Relaxed structures from a DFT study of HNEtMe adsorbed on hydroxylated α-Al2O3(0001), with 15.3 bridging OH per nm²

They can include metastable forms and reference structures, such as a clean host or a free molecule. Learned potentials proposed many of the starting structures, and made any amorphous part.

The free adsorbate (C3H9N), relaxed in r2SCAN+rVV10:
13
C3H9N
C -1.842 0.117 -0.265
C -0.459 -0.464 -0.047
N 0.561 0.571 -0.137
C 1.892 0.068 0.152
H -2.604 -0.662 -0.222
H -1.902 0.61 -1.236
H -2.08 0.856 0.504
H -0.425 -0.999 0.92
H -0.24 -1.209 -0.818
H 0.332 1.315 0.512
H 2.183 -0.645 -0.622
H 2.61 0.889 0.135
H 1.973 -0.446 1.124

A slab (Al49C3H30NO84), relaxed in r2SCAN+rVV10 with the first 35 atoms held:
167
Lattice="12.5758 0 0 -6.2879 10.891 0 0 0 28" pbc="T T F"
Al 0.001 0 5
Al 8.085 1.556 5
Al 3.594 3.112 5
Al -0.897 4.668 5
Al 7.187 6.224 5
Al 2.696 7.78 5
Al -1.796 9.335 5
O 11.002 0.59 5.137
O 1.299 1.069 5.137
O 3.871 1.453 5.137
O 6.511 2.146 5.137
O 9.383 2.625 5.137
O -0.621 3.009 5.137
O 2.019 3.702 5.137
O 4.892 4.181 5.137
O 7.464 4.565 5.137
O -2.472 5.258 5.137
O 0.401 5.737 5.137
O 2.972 6.121 5.137
O 5.612 6.814 5.137
O -4.091 7.293 5.137
O -1.519 7.677 5.137
O 1.121 8.369 5.137
O 3.994 8.848 5.137
O 6.565 9.233 5.137
O -3.37 9.925 5.137
O -0.498 10.404 5.137
O 2.074 10.789 5.137
Al 5.391 1.038 6.002
Al 0.899 2.594 6.002
Al 8.984 4.149 6.002
Al 4.492 5.705 6.002
Al 0.001 7.261 6.002
Al -4.49 8.817 6.002
Al 3.594 10.373 6.002
Al 2.696 0.519 6.281
Al 10.78 2.075 6.281
Al 6.289 3.631 6.281
Al 1.798 5.187 6.281
Al -2.695 6.743 6.281
Al 5.39 8.298 6.281
Al 0.898 9.854 6.281
O 4.276 0.066 7.281
O 6.789 0.559 7.279
O 9.598 0.933 7.28
O -0.216 1.621 7.281
O 2.298 2.115 7.278
O 5.107 2.489 7.279
O 7.869 3.177 7.281
O 10.382 3.671 7.279
O 0.615 4.044 7.279
O 3.377 4.733 7.281
O 5.89 5.227 7.278
O 8.7 5.599 7.279
O -1.115 6.288 7.281
O 1.399 6.783 7.279
O 4.207 7.157 7.279
O 6.969 7.845 7.279
O -3.092 8.339 7.278
O -0.284 8.712 7.281
O 2.478 9.401 7.281
O 4.991 9.895 7.278
O -4.775 10.268 7.279
Al -0.897 4.666 8.148
Al 8.085 1.555 8.151
Al 3.596 3.11 8.151
Al 7.187 6.223 8.152
Al 2.696 7.778 8.151
Al -1.796 9.334 8.154
Al -6.286 10.889 8.15
Al 5.388 1.037 8.613
Al 0.898 2.593 8.61
Al 8.979 4.152 8.612
Al 4.49 5.706 8.611
Al -0.005 7.263 8.613
Al -4.494 8.817 8.612
Al 3.59 10.374 8.612
O 8.361 0.122 9.465
O 11.185 0.479 9.468
O 1.112 0.965 9.467
O 3.869 1.676 9.465
O 6.695 2.034 9.469
O 9.198 2.523 9.468
O -0.621 3.232 9.463
O 2.204 3.589 9.467
O 4.705 4.076 9.466
O 7.46 4.787 9.463
O -2.289 5.143 9.474
O 0.217 5.631 9.464
O 2.971 6.345 9.463
O 5.795 6.701 9.466
O 8.295 7.186 9.458
O -1.523 7.897 9.468
O 1.303 8.257 9.471
O 3.806 8.744 9.466
O 6.563 9.458 9.462
O -3.186 9.814 9.467
O -0.685 10.299 9.469
Al 2.697 0.515 10.387
Al 10.781 2.074 10.383
Al 6.288 3.631 10.387
Al 1.803 5.186 10.383
Al -2.705 6.737 10.396
Al 5.391 8.296 10.385
Al 0.899 9.855 10.389
Al 12.553 0.019 10.722
Al 8.063 1.579 10.723
Al 3.572 3.13 10.722
Al -0.911 4.684 10.714
Al 7.166 6.244 10.724
Al 2.672 7.801 10.724
Al -1.82 9.348 10.727
O 6.941 0.446 11.615
O 9.606 1.107 11.57
O -0.42 1.544 11.628
O 2.449 1.998 11.612
H 0.339 2.152 11.643
O 5.114 2.655 11.57
O 7.666 3.105 11.626
O -2.028 3.559 11.626
H 8.408 3.733 11.626
O 0.629 4.208 11.564
O 3.173 4.653 11.628
O 6.036 5.112 11.61
H 3.929 5.265 11.648
O 8.698 5.785 11.58
O -1.303 6.208 11.622
O 1.552 6.665 11.615
H -0.558 6.834 11.634
O 4.213 7.323 11.567
O 6.758 7.769 11.622
O -2.958 8.223 11.591
H 7.516 8.377 11.645
O -0.275 8.881 11.571
O 2.273 9.323 11.63
O 5.139 9.78 11.61
O -4.771 10.437 11.569
O -2.22 10.872 11.633
H 4.822 0.595 11.654
H 3.03 9.933 11.65
H 7.343 0.155 12.437
H 2.849 1.709 12.436
H -1.595 3.232 12.419
H 6.437 4.84 12.44
H 1.964 6.373 12.431
H 5.538 9.49 12.433
H 9.769 1.37 12.475
H 5.279 2.924 12.473
H 0.81 4.461 12.468
H 8.836 6.073 12.497
H 4.387 7.579 12.472
H -2.688 7.941 12.468
H -0.13 9.155 12.476
H -4.606 10.698 12.474
H -2.045 5.739 13.473
H 8.853 4.105 13.787
H -0.637 7.603 14.07
N -2.737 5.905 14.206
H -2.085 8.584 14.359
C 9.252 4.647 14.645
C -1.391 7.872 14.814
H 9.97 3.994 15.169
H 8.43 4.85 15.337
C -2.116 6.632 15.305
H -0.889 8.378 15.639
H -1.407 5.99 15.858
H -2.9 6.909 16.018

A slab (Al49C3H30NO84), relaxed in r2SCAN+rVV10 with the first 35 atoms held:
167
Lattice="12.5758 0 0 -6.2879 10.891 0 0 0 28" pbc="T T F"
Al 0.001 0 5
Al 8.085 1.556 5
Al 3.594 3.112 5
Al -0.897 4.668 5
Al 7.187 6.224 5
Al 2.696 7.78 5
Al -1.796 9.335 5
O 11.002 0.59 5.137
O 1.299 1.069 5.137
O 3.871 1.453 5.137
O 6.511 2.146 5.137
O 9.383 2.625 5.137
O -0.621 3.009 5.137
O 2.019 3.702 5.137
O 4.892 4.181 5.137
O 7.464 4.565 5.137
O -2.472 5.258 5.137
O 0.401 5.737 5.137
O 2.972 6.121 5.137
O 5.612 6.814 5.137
O -4.091 7.293 5.137
O -1.519 7.677 5.137
O 1.121 8.369 5.137
O 3.994 8.848 5.137
O 6.565 9.233 5.137
O -3.37 9.925 5.137
O -0.498 10.404 5.137
O 2.074 10.789 5.137
Al 5.391 1.038 6.002
Al 0.899 2.594 6.002
Al 8.984 4.149 6.002
Al 4.492 5.705 6.002
Al 0.001 7.261 6.002
Al -4.49 8.817 6.002
Al 3.594 10.373 6.002
Al 2.696 0.52 6.281
Al 10.78 2.075 6.281
Al 6.289 3.631 6.281
Al 1.797 5.187 6.28
Al -2.695 6.742 6.281
Al 5.391 8.298 6.281
Al 0.899 9.854 6.28
O 4.275 0.065 7.28
O 6.789 0.558 7.277
O 9.598 0.933 7.279
O -0.216 1.621 7.281
O 2.297 2.116 7.277
O 5.107 2.488 7.278
O 7.869 3.177 7.281
O 10.382 3.671 7.278
O 0.614 4.045 7.279
O 3.375 4.734 7.279
O 5.891 5.228 7.277
O 8.699 5.601 7.28
O -1.114 6.289 7.281
O 1.399 6.783 7.279
O 4.208 7.157 7.279
O 6.97 7.845 7.282
O -3.092 8.338 7.279
O -0.283 8.712 7.279
O 2.479 9.4 7.28
O 4.993 9.895 7.278
O -4.774 10.268 7.279
Al 2.697 7.778 8.149
Al 8.086 1.555 8.151
Al 3.595 3.112 8.151
Al -0.898 4.666 8.15
Al 7.188 6.221 8.155
Al -1.795 9.334 8.151
Al -6.285 10.89 8.15
Al 5.387 1.04 8.611
Al 0.897 2.595 8.611
Al 8.978 4.151 8.613
Al 4.49 5.705 8.61
Al -0.003 7.262 8.611
Al -4.493 8.816 8.612
Al 3.592 10.374 8.61
O 8.362 0.121 9.463
O 11.187 0.478 9.469
O 1.112 0.965 9.466
O 3.867 1.674 9.46
O 6.696 2.031 9.467
O 9.199 2.52 9.465
O -0.621 3.233 9.464
O 2.202 3.588 9.469
O 4.702 4.075 9.456
O 7.46 4.787 9.465
O -2.288 5.146 9.469
O 0.214 5.633 9.466
O 2.972 6.346 9.464
O 5.795 6.702 9.471
O 8.298 7.188 9.469
O -1.52 7.901 9.465
O 1.305 8.258 9.468
O 3.808 8.745 9.466
O 6.565 9.456 9.465
O -3.186 9.813 9.47
O -0.684 10.301 9.466
Al 2.696 0.52 10.383
Al 10.781 2.074 10.384
Al 6.28 3.623 10.395
Al 1.799 5.183 10.383
Al -2.694 6.743 10.387
Al 5.393 8.296 10.386
Al 0.9 9.855 10.381
Al 12.555 0.021 10.721
Al 8.063 1.58 10.722
Al 3.582 3.129 10.724
Al -0.92 4.689 10.721
Al 7.164 6.236 10.729
Al 2.671 7.8 10.718
Al -1.817 9.359 10.723
O 6.948 0.44 11.615
H 4.821 0.618 11.641
O 9.606 1.098 11.568
O -0.421 1.542 11.629
O 2.449 2 11.614
O 5.113 2.671 11.57
O 7.667 3.098 11.627
O -2.04 3.554 11.613
H 8.415 3.719 11.645
O 0.62 4.213 11.572
O 3.17 4.657 11.621
O 6.029 5.112 11.599
H 3.93 5.264 11.625
O 8.71 5.767 11.569
O -1.319 6.211 11.63
O 1.552 6.666 11.614
H -0.565 6.825 11.649
O 4.21 7.333 11.579
O 6.765 7.763 11.631
O -2.94 8.226 11.614
H 7.521 8.374 11.649
O -0.275 8.88 11.568
O 2.275 9.322 11.629
O 5.148 9.777 11.616
H 3.029 9.937 11.644
O -4.767 10.437 11.569
O -2.214 10.884 11.629
H 0.333 2.156 11.651
H 7.377 0.128 12.415
H 2.868 1.702 12.425
H -1.629 3.262 12.43
H 6.34 4.782 12.447
H 1.973 6.373 12.426
H -2.535 7.933 12.434
H 5.568 9.487 12.429
H 9.774 1.37 12.469
H 5.283 2.969 12.486
H 0.776 4.504 12.47
H 8.873 6.024 12.475
H 4.346 7.665 12.467
H -0.11 9.153 12.47
H -4.605 10.713 12.471
H 4.603 5.725 13.698
H 4.675 1.319 14.068
H 3.392 3.589 14.149
H 6.416 1.417 14.275
N 5.432 3.255 14.325
C 5.468 1.828 14.622
H 6.241 3.703 14.741
C 4.357 5.421 14.716
C 4.214 3.914 14.796
H 3.429 5.913 15.012
H 5.147 5.776 15.385
H 5.341 1.605 15.691
H 3.966 3.608 15.826

A slab (Al49C3H30NO84), relaxed in r2SCAN+rVV10 with the first 35 atoms held:
167
Lattice="12.5758 0 0 -6.2879 10.891 0 0 0 28" pbc="T T F"
Al 0.001 0 5
Al 8.085 1.556 5
Al 3.594 3.112 5
Al -0.897 4.668 5
Al 7.187 6.224 5
Al 2.696 7.78 5
Al -1.796 9.335 5
O 11.002 0.59 5.137
O 1.299 1.069 5.137
O 3.871 1.453 5.137
O 6.511 2.146 5.137
O 9.383 2.625 5.137
O -0.621 3.009 5.137
O 2.019 3.702 5.137
O 4.892 4.181 5.137
O 7.464 4.565 5.137
O -2.472 5.258 5.137
O 0.401 5.737 5.137
O 2.972 6.121 5.137
O 5.612 6.814 5.137
O -4.091 7.293 5.137
O -1.519 7.677 5.137
O 1.121 8.369 5.137
O 3.994 8.848 5.137
O 6.565 9.233 5.137
O -3.37 9.925 5.137
O -0.498 10.404 5.137
O 2.074 10.789 5.137
Al 5.391 1.038 6.002
Al 0.899 2.594 6.002
Al 8.984 4.149 6.002
Al 4.492 5.705 6.002
Al 0.001 7.261 6.002
Al -4.49 8.817 6.002
Al 3.594 10.373 6.002
Al 2.696 0.519 6.28
Al 10.78 2.075 6.281
Al 6.289 3.631 6.281
Al 1.797 5.187 6.281
Al -2.694 6.743 6.281
Al 5.39 8.299 6.281
Al 0.899 9.854 6.281
O 4.274 0.067 7.28
O 6.788 0.56 7.278
O 9.598 0.933 7.279
O -0.216 1.622 7.281
O 2.298 2.115 7.279
O 5.106 2.489 7.279
O 7.868 3.177 7.282
O 10.382 3.671 7.279
O 0.615 4.044 7.279
O 3.377 4.733 7.28
O 5.891 5.227 7.279
O 8.7 5.601 7.279
O -1.114 6.288 7.28
O 1.399 6.782 7.278
O 4.208 7.156 7.279
O 6.97 7.845 7.281
O -3.092 8.339 7.279
O -0.283 8.712 7.277
O 2.479 9.4 7.28
O 4.993 9.894 7.278
O -4.774 10.268 7.279
Al 3.595 3.111 8.149
Al -1.794 9.335 8.15
Al -6.287 10.89 8.15
Al 8.086 1.553 8.153
Al -0.897 4.667 8.151
Al 7.188 6.222 8.151
Al 2.696 7.778 8.152
Al 5.389 1.038 8.611
Al 0.895 2.595 8.611
Al 8.981 4.149 8.612
Al 4.489 5.707 8.612
Al -0.001 7.262 8.611
Al -4.493 8.819 8.612
Al 3.589 10.373 8.612
O 8.358 0.12 9.46
O 11.187 0.478 9.467
O 1.113 0.966 9.466
O 3.871 1.677 9.468
O 6.692 2.035 9.471
O 9.196 2.52 9.468
O -0.623 3.233 9.464
O 2.203 3.591 9.467
O 4.707 4.078 9.467
O 7.463 4.788 9.466
O -2.289 5.146 9.468
O 0.214 5.631 9.465
O 2.971 6.344 9.464
O 5.797 6.701 9.47
O 8.298 7.189 9.466
O -1.521 7.899 9.46
O 1.304 8.256 9.467
O 3.809 8.743 9.464
O 6.565 9.457 9.465
O -3.188 9.814 9.473
O -0.689 10.299 9.459
Al 2.694 0.517 10.385
Al 10.78 2.074 10.388
Al 6.292 3.628 10.388
Al 1.797 5.188 10.387
Al -2.693 6.743 10.383
Al 5.391 8.297 10.387
Al 0.894 9.847 10.395
Al 12.553 0.02 10.72
Al 8.064 1.569 10.726
Al 3.57 3.135 10.716
Al -0.92 4.69 10.722
Al 7.166 6.245 10.722
Al 2.672 7.803 10.723
Al -1.809 9.351 10.719
O 6.93 0.442 11.588
H 4.832 0.605 11.622
O 9.608 1.098 11.565
O -0.421 1.542 11.629
O 2.447 2.001 11.61
H 0.33 2.159 11.647
O 5.104 2.667 11.588
O 7.663 3.093 11.632
O -2.044 3.557 11.611
O 0.621 4.211 11.568
O 3.17 4.654 11.629
O 6.049 5.108 11.618
H 3.917 5.277 11.65
O 8.708 5.771 11.57
O -1.316 6.215 11.626
O 1.547 6.668 11.605
H -0.566 6.835 11.644
O 4.215 7.321 11.568
O 6.765 7.765 11.63
O -2.938 8.224 11.612
O -0.28 8.897 11.585
O 2.276 9.323 11.623
O 5.144 9.778 11.611
H 3.024 9.943 11.645
O -4.769 10.439 11.575
O -2.213 10.883 11.634
H 8.42 3.703 11.652
H 7.519 8.379 11.654
H 7.237 0.118 12.439
H 2.855 1.723 12.433
H -1.65 3.269 12.437
H 6.473 4.822 12.431
H 1.931 6.395 12.442
H -2.511 7.922 12.418
H 5.544 9.489 12.434
H 9.771 1.337 12.476
H 5.223 3.03 12.465
H 0.79 4.474 12.472
H 8.875 6.046 12.472
H 4.377 7.588 12.472
H -0.165 9.241 12.486
H -4.631 10.74 12.473
H -1.503 10.403 13.692
H 6.208 1.352 13.837
H -0.982 7.581 14.06
N -0.643 10.263 14.221
H -2.555 8.292 14.479
C 6.135 0.665 14.681
C -1.551 8.068 14.855
H 7.134 0.545 15.11
C -0.867 9.338 15.325
H 5.495 1.118 15.455
H -1.662 7.36 15.677
H 0.109 9.099 15.762
H -1.462 9.805 16.129

A slab (Al49C3H30NO84), relaxed in r2SCAN+rVV10 with the first 35 atoms held:
167
Lattice="12.5758 0 0 -6.2879 10.891 0 0 0 28" pbc="T T F"
Al 0.001 0 5
Al 8.085 1.556 5
Al 3.594 3.112 5
Al -0.897 4.668 5
Al 7.187 6.224 5
Al 2.696 7.78 5
Al -1.796 9.335 5
O 11.002 0.59 5.137
O 1.299 1.069 5.137
O 3.871 1.453 5.137
O 6.511 2.146 5.137
O 9.383 2.625 5.137
O -0.621 3.009 5.137
O 2.019 3.702 5.137
O 4.892 4.181 5.137
O 7.464 4.565 5.137
O -2.472 5.258 5.137
O 0.401 5.737 5.137
O 2.972 6.121 5.137
O 5.612 6.814 5.137
O -4.091 7.293 5.137
O -1.519 7.677 5.137
O 1.121 8.369 5.137
O 3.994 8.848 5.137
O 6.565 9.233 5.137
O -3.37 9.925 5.137
O -0.498 10.404 5.137
O 2.074 10.789 5.137
Al 5.391 1.038 6.002
Al 0.899 2.594 6.002
Al 8.984 4.149 6.002
Al 4.492 5.705 6.002
Al 0.001 7.261 6.002
Al -4.49 8.817 6.002
Al 3.594 10.373 6.002
Al 2.696 0.519 6.281
Al 10.78 2.075 6.281
Al 6.289 3.631 6.281
Al 1.797 5.187 6.281
Al -2.694 6.742 6.281
Al 5.39 8.298 6.281
Al 0.898 9.854 6.281
O 4.275 0.065 7.282
O 6.789 0.559 7.278
O 9.598 0.932 7.279
O -0.216 1.621 7.281
O 2.298 2.115 7.279
O 5.106 2.489 7.279
O 7.869 3.176 7.28
O 10.382 3.67 7.278
O 0.615 4.044 7.279
O 3.377 4.733 7.281
O 5.89 5.228 7.278
O 8.7 5.6 7.277
O -1.114 6.288 7.28
O 1.399 6.782 7.278
O 4.208 7.157 7.279
O 6.969 7.845 7.28
O -3.093 8.339 7.278
O -0.283 8.712 7.279
O 2.479 9.401 7.28
O 4.993 9.894 7.279
O -4.775 10.268 7.28
Al 0.002 -0.001 8.149
Al 7.189 6.223 8.149
Al 2.695 7.778 8.15
Al 8.086 1.554 8.15
Al 3.595 3.11 8.151
Al -0.897 4.666 8.152
Al -1.795 9.332 8.154
Al 5.387 1.036 8.612
Al 0.896 2.595 8.612
Al 8.981 4.15 8.611
Al 4.489 5.707 8.611
Al -0.005 7.261 8.613
Al -4.493 8.816 8.611
Al 3.59 10.374 8.611
O 8.36 0.121 9.464
O 11.186 0.478 9.467
O 1.114 0.965 9.467
O 3.87 1.676 9.466
O 6.694 2.033 9.468
O 9.197 2.519 9.464
O -0.622 3.232 9.464
O 2.203 3.588 9.47
O 4.704 4.076 9.465
O 7.46 4.786 9.457
O -2.29 5.144 9.468
O 0.215 5.631 9.465
O 2.971 6.344 9.465
O 5.794 6.702 9.472
O 8.295 7.187 9.461
O -1.523 7.898 9.463
O 1.305 8.257 9.467
O 3.807 8.745 9.466
O 6.566 9.455 9.468
O -3.19 9.813 9.473
O -0.685 10.299 9.468
Al 2.699 0.516 10.388
Al 10.781 2.075 10.387
Al 6.289 3.63 10.382
Al 1.798 5.184 10.387
Al -2.701 6.733 10.4
Al 5.389 8.296 10.385
Al 0.899 9.854 10.387
Al 12.553 0.022 10.717
Al 8.063 1.578 10.721
Al 3.573 3.132 10.722
Al -0.921 4.69 10.723
Al 7.173 6.237 10.717
Al 2.671 7.799 10.719
Al -1.818 9.348 10.726
O 6.939 0.446 11.611
O 9.604 1.099 11.568
O -0.423 1.541 11.629
O 2.455 1.996 11.618
O 5.115 2.658 11.57
O 7.667 3.104 11.623
O -2.046 3.554 11.606
H 8.415 3.727 11.639
O 0.622 4.208 11.568
O 3.172 4.653 11.63
O 6.043 5.112 11.609
O 8.701 5.782 11.581
O -1.315 6.21 11.625
O 1.55 6.666 11.611
H -0.564 6.827 11.643
O 4.212 7.328 11.576
O 6.766 7.768 11.634
O -2.946 8.22 11.601
H 7.524 8.38 11.632
O -0.273 8.878 11.566
O 2.273 9.321 11.629
O 5.142 9.779 11.611
H 3.025 9.938 11.647
O -4.775 10.443 11.586
O -2.218 10.873 11.632
H 4.827 0.593 11.651
H 0.324 2.163 11.65
H 3.926 5.267 11.653
H 7.335 0.157 12.436
H 2.877 1.709 12.431
H -1.663 3.283 12.442
H 6.465 4.809 12.417
H 1.951 6.377 12.434
H -2.598 7.891 12.433
H 5.551 9.501 12.433
H 9.773 1.362 12.472
H 5.282 2.932 12.471
H 0.784 4.475 12.472
H 8.785 6.101 12.497
H 4.346 7.635 12.472
H -0.109 9.123 12.476
H -4.647 10.795 12.467
H 7.329 7.109 13.71
H -3.833 8.937 13.863
H 7.827 4.275 14.046
N 8.19 6.953 14.232
H 6.263 4.994 14.492
C -3.88 8.238 14.698
C 7.27 4.759 14.852
H -2.869 8.112 15.095
C 7.969 6.018 15.328
H -4.496 8.679 15.497
H 7.163 4.043 15.668
H 8.947 5.766 15.752
H 7.386 6.481 16.143
